Relaxed structures from a DFT study of the reaction SiHCl(g) + H* → SiH2Cl* (insertion in a surface bond) at a surface Si atom at a step's edge on H-covered 4H-SiC(000-1) with bilayer steps

They can include metastable forms and reference structures, such as a clean host or a free molecule. Learned potentials proposed many of the starting structures, and made any amorphous part.

A slab (C80ClH73Si81), relaxed in r2SCAN+rVV10 with the first 96 atoms held:
235
Lattice="12.2996 0 0 0 21.3035 0 0 0 22.5" pbc="T T F"
H 0 0 6
H 3.075 0 6
H 6.15 0 6
H 9.225 0 6
H 1.537 2.663 6
H 4.612 2.663 6
H 7.687 2.663 6
H 10.762 2.663 6
H 0 5.326 6
H 3.075 5.326 6
H 6.15 5.326 6
H 9.225 5.326 6
H 1.537 7.989 6
H 4.612 7.989 6
H 7.687 7.989 6
H 10.762 7.989 6
H 0 10.652 6
H 3.075 10.652 6
H 6.15 10.652 6
H 9.225 10.652 6
H 1.537 13.315 6
H 4.612 13.315 6
H 7.687 13.315 6
H 10.762 13.315 6
H 0 15.978 6
H 3.075 15.978 6
H 6.15 15.978 6
H 9.225 15.978 6
H 1.537 18.641 6
H 4.612 18.641 6
H 7.687 18.641 6
H 10.762 18.641 6
Si 0 0 7.49
Si 3.075 0 7.49
Si 6.15 0 7.49
Si 9.225 0 7.49
Si 1.537 2.663 7.49
Si 4.612 2.663 7.49
Si 7.687 2.663 7.49
Si 10.762 2.663 7.49
Si 0 5.326 7.49
Si 3.075 5.326 7.49
Si 6.15 5.326 7.49
Si 9.225 5.326 7.49
Si 1.537 7.989 7.49
Si 4.612 7.989 7.49
Si 7.687 7.989 7.49
Si 10.762 7.989 7.49
Si 0 10.652 7.49
Si 3.075 10.652 7.49
Si 6.15 10.652 7.49
Si 9.225 10.652 7.49
Si 1.537 13.315 7.49
Si 4.612 13.315 7.49
Si 7.687 13.315 7.49
Si 10.762 13.315 7.49
Si 0 15.978 7.49
Si 3.075 15.978 7.49
Si 6.15 15.978 7.49
Si 9.225 15.978 7.49
Si 1.537 18.641 7.49
Si 4.612 18.641 7.49
Si 7.687 18.641 7.49
Si 10.762 18.641 7.49
C 0 1.775 8.117
C 3.075 1.775 8.117
C 6.15 1.775 8.117
C 9.225 1.775 8.117
C 1.537 4.438 8.117
C 4.612 4.438 8.117
C 7.687 4.438 8.117
C 10.762 4.438 8.117
C 0 7.101 8.117
C 3.075 7.101 8.117
C 6.15 7.101 8.117
C 9.225 7.101 8.117
C 1.537 9.764 8.117
C 4.612 9.764 8.117
C 7.687 9.764 8.117
C 10.762 9.764 8.117
C 0 12.427 8.117
C 3.075 12.427 8.117
C 6.15 12.427 8.117
C 9.225 12.427 8.117
C 1.537 15.09 8.117
C 4.612 15.09 8.117
C 7.687 15.09 8.117
C 10.762 15.09 8.117
C 0 17.753 8.117
C 3.075 17.753 8.117
C 6.15 17.753 8.117
C 9.225 17.753 8.117
C 1.537 20.416 8.117
C 4.612 20.416 8.117
C 7.687 20.416 8.117
C 10.762 20.416 8.117
Si 0 1.78 10.003
Si 3.076 1.781 10.004
Si 6.15 1.781 10.004
Si 9.224 1.78 10.003
Si 1.539 4.44 10
Si 4.613 4.44 10.001
Si 7.687 4.439 9.999
Si 10.762 4.44 9.999
Si 0.001 7.101 10.001
Si 3.074 7.101 9.999
Si 6.15 7.094 9.999
Si 9.226 7.101 9.998
Si 1.535 9.761 9.998
Si 4.602 9.763 9.996
Si 7.696 9.762 9.996
Si 10.765 9.761 9.998
Si 0 12.423 9.999
Si 3.072 12.423 9.998
Si 6.149 12.423 9.998
Si 9.227 12.423 9.999
Si 1.537 15.089 10.008
Si 4.612 15.089 10.008
Si 7.687 15.089 10.008
Si 10.762 15.089 10.008
Si 0 17.747 10.014
Si 3.075 17.747 10.014
Si 6.15 17.747 10.014
Si 9.224 17.747 10.014
Si 1.538 20.423 9.986
Si 4.612 20.424 9.987
Si 7.687 20.424 9.987
Si 10.762 20.423 9.986
C 1.538 0.889 10.591
C 4.613 0.889 10.591
C 7.687 0.889 10.591
C 10.762 0.889 10.591
C 0 3.555 10.591
C 3.075 3.556 10.593
C 6.15 3.557 10.593
C 9.225 3.555 10.591
C 1.538 6.216 10.583
C 4.612 6.219 10.583
C 7.69 6.217 10.581
C 10.762 6.216 10.583
C 0 8.874 10.631
C 3.073 8.875 10.628
C 6.149 8.875 10.631
C 9.226 8.875 10.628
C 1.537 11.533 10.63
C 4.611 11.532 10.63
C 7.687 11.531 10.631
C 10.762 11.533 10.63
C 0 14.194 10.629
C 3.075 14.194 10.629
C 6.15 14.193 10.629
C 9.224 14.193 10.629
C 0 19.537 10.567
C 3.075 19.537 10.567
C 6.15 19.536 10.567
C 9.224 19.537 10.567
C 1.537 16.866 10.664
C 4.612 16.865 10.664
C 7.687 16.865 10.664
C 10.762 16.866 10.664
H 1.538 0.885 11.692
H 4.612 0.887 11.692
H 7.687 0.886 11.692
H 10.762 0.884 11.692
H 0.001 3.559 11.693
H 3.082 3.564 11.694
H 6.145 3.566 11.695
H 9.223 3.56 11.692
H 1.542 6.197 11.683
H 4.598 6.184 11.683
H 7.703 6.182 11.682
H 10.761 6.197 11.682
H 0 19.584 11.661
H 3.075 19.584 11.661
H 6.15 19.585 11.661
H 9.225 19.584 11.661
Si 0 8.866 12.513
Si 3.062 8.857 12.507
Si 6.145 8.933 12.488
Si 9.236 8.859 12.506
Si 1.534 11.514 12.52
Si 4.608 11.518 12.518
Si 7.689 11.517 12.52
Si 10.764 11.515 12.52
Si -0.001 14.172 12.517
Si 3.074 14.172 12.517
Si 6.149 14.171 12.517
Si 9.224 14.171 12.517
Si 1.537 16.841 12.565
Si 4.612 16.84 12.565
Si 7.687 16.84 12.565
Si 10.761 16.841 12.565
H 6.216 7.403 12.949
H -0.001 7.465 13.036
H 3.055 7.46 13.019
H 9.242 7.459 13.02
C 1.535 9.737 13.12
C 4.604 9.724 13.124
C 7.69 9.72 13.127
C 10.762 9.736 13.12
C -0.001 12.397 13.117
C 3.073 12.393 13.119
C 6.149 12.39 13.118
C 9.224 12.392 13.119
C 1.537 15.047 13.115
C 4.612 15.045 13.115
C 7.686 15.045 13.116
C 10.761 15.046 13.115
C -0.001 17.596 13.314
C 3.075 17.597 13.314
C 6.149 17.596 13.314
C 9.224 17.596 13.314
H -0.001 18.687 13.303
H 3.076 18.687 13.303
H 6.149 18.687 13.303
H 9.223 18.687 13.303
H 1.538 9.732 14.219
H 4.617 9.721 14.222
H 7.68 9.731 14.226
H 10.761 9.734 14.22
H 0 12.405 14.218
H 3.074 12.401 14.219
H 6.148 12.399 14.218
H 9.225 12.401 14.219
H 1.537 15.036 14.216
H 4.612 15.035 14.216
H 7.686 15.035 14.216
H 10.762 15.036 14.216
Cl 4.703 5.389 14.331
Si 6.566 6.441 14.358
H 0 17.296 14.37
H 3.075 17.296 14.37
H 6.149 17.295 14.371
H 9.224 17.296 14.371
H 6.073 7.644 15.169

A slab (C80ClH73Si81), relaxed in r2SCAN+rVV10 with the first 96 atoms held:
235
Lattice="12.2996 0 0 0 21.3035 0 0 0 22.5" pbc="T T F"
H 0 0 6
H 3.075 0 6
H 6.15 0 6
H 9.225 0 6
H 1.537 2.663 6
H 4.612 2.663 6
H 7.687 2.663 6
H 10.762 2.663 6
H 0 5.326 6
H 3.075 5.326 6
H 6.15 5.326 6
H 9.225 5.326 6
H 1.537 7.989 6
H 4.612 7.989 6
H 7.687 7.989 6
H 10.762 7.989 6
H 0 10.652 6
H 3.075 10.652 6
H 6.15 10.652 6
H 9.225 10.652 6
H 1.537 13.315 6
H 4.612 13.315 6
H 7.687 13.315 6
H 10.762 13.315 6
H 0 15.978 6
H 3.075 15.978 6
H 6.15 15.978 6
H 9.225 15.978 6
H 1.537 18.641 6
H 4.612 18.641 6
H 7.687 18.641 6
H 10.762 18.641 6
Si 0 0 7.49
Si 3.075 0 7.49
Si 6.15 0 7.49
Si 9.225 0 7.49
Si 1.537 2.663 7.49
Si 4.612 2.663 7.49
Si 7.687 2.663 7.49
Si 10.762 2.663 7.49
Si 0 5.326 7.49
Si 3.075 5.326 7.49
Si 6.15 5.326 7.49
Si 9.225 5.326 7.49
Si 1.537 7.989 7.49
Si 4.612 7.989 7.49
Si 7.687 7.989 7.49
Si 10.762 7.989 7.49
Si 0 10.652 7.49
Si 3.075 10.652 7.49
Si 6.15 10.652 7.49
Si 9.225 10.652 7.49
Si 1.537 13.315 7.49
Si 4.612 13.315 7.49
Si 7.687 13.315 7.49
Si 10.762 13.315 7.49
Si 0 15.978 7.49
Si 3.075 15.978 7.49
Si 6.15 15.978 7.49
Si 9.225 15.978 7.49
Si 1.537 18.641 7.49
Si 4.612 18.641 7.49
Si 7.687 18.641 7.49
Si 10.762 18.641 7.49
C 0 1.775 8.117
C 3.075 1.775 8.117
C 6.15 1.775 8.117
C 9.225 1.775 8.117
C 1.537 4.438 8.117
C 4.612 4.438 8.117
C 7.687 4.438 8.117
C 10.762 4.438 8.117
C 0 7.101 8.117
C 3.075 7.101 8.117
C 6.15 7.101 8.117
C 9.225 7.101 8.117
C 1.537 9.764 8.117
C 4.612 9.764 8.117
C 7.687 9.764 8.117
C 10.762 9.764 8.117
C 0 12.427 8.117
C 3.075 12.427 8.117
C 6.15 12.427 8.117
C 9.225 12.427 8.117
C 1.537 15.09 8.117
C 4.612 15.09 8.117
C 7.687 15.09 8.117
C 10.762 15.09 8.117
C 0 17.753 8.117
C 3.075 17.753 8.117
C 6.15 17.753 8.117
C 9.225 17.753 8.117
C 1.537 20.416 8.117
C 4.612 20.416 8.117
C 7.687 20.416 8.117
C 10.762 20.416 8.117
Si 0.001 1.779 10.003
Si 3.076 1.781 10.004
Si 6.15 1.782 10.004
Si 9.224 1.78 10.003
Si 1.539 4.44 10
Si 4.613 4.44 10.001
Si 7.686 4.439 10
Si 10.762 4.439 9.999
Si 0.001 7.101 10.001
Si 3.075 7.101 9.999
Si 6.149 7.093 9.997
Si 9.225 7.1 9.999
Si 1.535 9.761 9.999
Si 4.602 9.763 9.995
Si 7.696 9.762 9.996
Si 10.765 9.76 9.999
Si 0 12.423 9.999
Si 3.073 12.424 9.998
Si 6.149 12.423 9.998
Si 9.227 12.423 9.999
Si 1.537 15.09 10.008
Si 4.612 15.089 10.008
Si 7.687 15.089 10.008
Si 10.762 15.089 10.008
Si 0 17.747 10.014
Si 3.075 17.747 10.014
Si 6.15 17.747 10.015
Si 9.225 17.747 10.014
Si 1.538 20.423 9.986
Si 4.613 20.424 9.987
Si 7.687 20.424 9.987
Si 10.762 20.423 9.986
C 1.538 0.889 10.591
C 4.613 0.889 10.591
C 7.687 0.889 10.591
C 10.762 0.889 10.591
C 0 3.555 10.591
C 3.076 3.556 10.593
C 6.15 3.556 10.592
C 9.225 3.555 10.592
C 1.538 6.216 10.584
C 4.612 6.219 10.58
C 7.688 6.217 10.583
C 10.762 6.216 10.583
C 0 8.874 10.632
C 3.073 8.874 10.63
C 6.149 8.875 10.629
C 9.226 8.874 10.63
C 1.537 11.532 10.63
C 4.611 11.533 10.63
C 7.687 11.531 10.631
C 10.762 11.532 10.63
C 0 14.194 10.629
C 3.075 14.194 10.629
C 6.15 14.193 10.629
C 9.224 14.193 10.629
C 0 19.537 10.568
C 3.075 19.537 10.567
C 6.15 19.536 10.568
C 9.225 19.537 10.568
C 1.537 16.866 10.664
C 4.613 16.865 10.664
C 7.687 16.865 10.664
C 10.762 16.865 10.664
H 1.538 0.885 11.692
H 4.613 0.887 11.693
H 7.686 0.886 11.692
H 10.762 0.884 11.692
H 0.001 3.558 11.693
H 3.083 3.564 11.694
H 6.144 3.57 11.694
H 9.221 3.56 11.693
H 1.542 6.196 11.683
H 4.604 6.182 11.679
H 7.69 6.188 11.683
H 10.761 6.197 11.682
H 0 19.585 11.662
H 3.075 19.585 11.661
H 6.15 19.585 11.662
H 9.225 19.585 11.661
Si 0 8.865 12.513
Si 3.067 8.86 12.51
Si 6.143 8.938 12.483
Si 9.237 8.859 12.508
Si 1.535 11.514 12.52
Si 4.608 11.521 12.518
Si 7.689 11.516 12.519
Si 10.764 11.514 12.52
Si 0 14.172 12.517
Si 3.074 14.173 12.517
Si 6.15 14.172 12.517
Si 9.224 14.171 12.517
Si 1.537 16.842 12.565
Si 4.612 16.841 12.565
Si 7.687 16.841 12.565
Si 10.761 16.84 12.565
H 6.122 7.441 13.002
H 3.077 7.462 13.032
H 9.249 7.46 13.025
H 12.298 7.465 13.037
C 1.537 9.735 13.122
C 4.607 9.731 13.122
C 7.688 9.717 13.127
C 10.763 9.737 13.121
C 0 12.397 13.117
C 3.073 12.395 13.118
C 6.15 12.392 13.117
C 9.224 12.391 13.119
C 1.537 15.047 13.115
C 4.612 15.046 13.116
C 7.687 15.046 13.116
C 10.761 15.046 13.115
C -0.001 17.597 13.314
C 3.075 17.597 13.314
C 6.15 17.597 13.314
C 9.224 17.597 13.314
H 3.076 18.688 13.3
H 6.149 18.688 13.299
H 9.224 18.688 13.3
H 12.298 18.687 13.301
H 7.48 6.044 13.981
Cl 4.915 5.111 14.108
H 1.539 9.733 14.221
H 4.626 9.728 14.221
H 7.674 9.73 14.226
H 10.762 9.735 14.22
H 0 12.404 14.218
H 3.074 12.402 14.219
H 6.149 12.4 14.218
H 9.225 12.4 14.219
H 1.537 15.037 14.216
H 4.612 15.035 14.217
H 7.687 15.036 14.217
H 10.762 15.035 14.216
H 0 17.297 14.371
H 3.074 17.299 14.371
H 6.149 17.299 14.371
H 9.225 17.299 14.371
Si 6.257 6.705 14.606
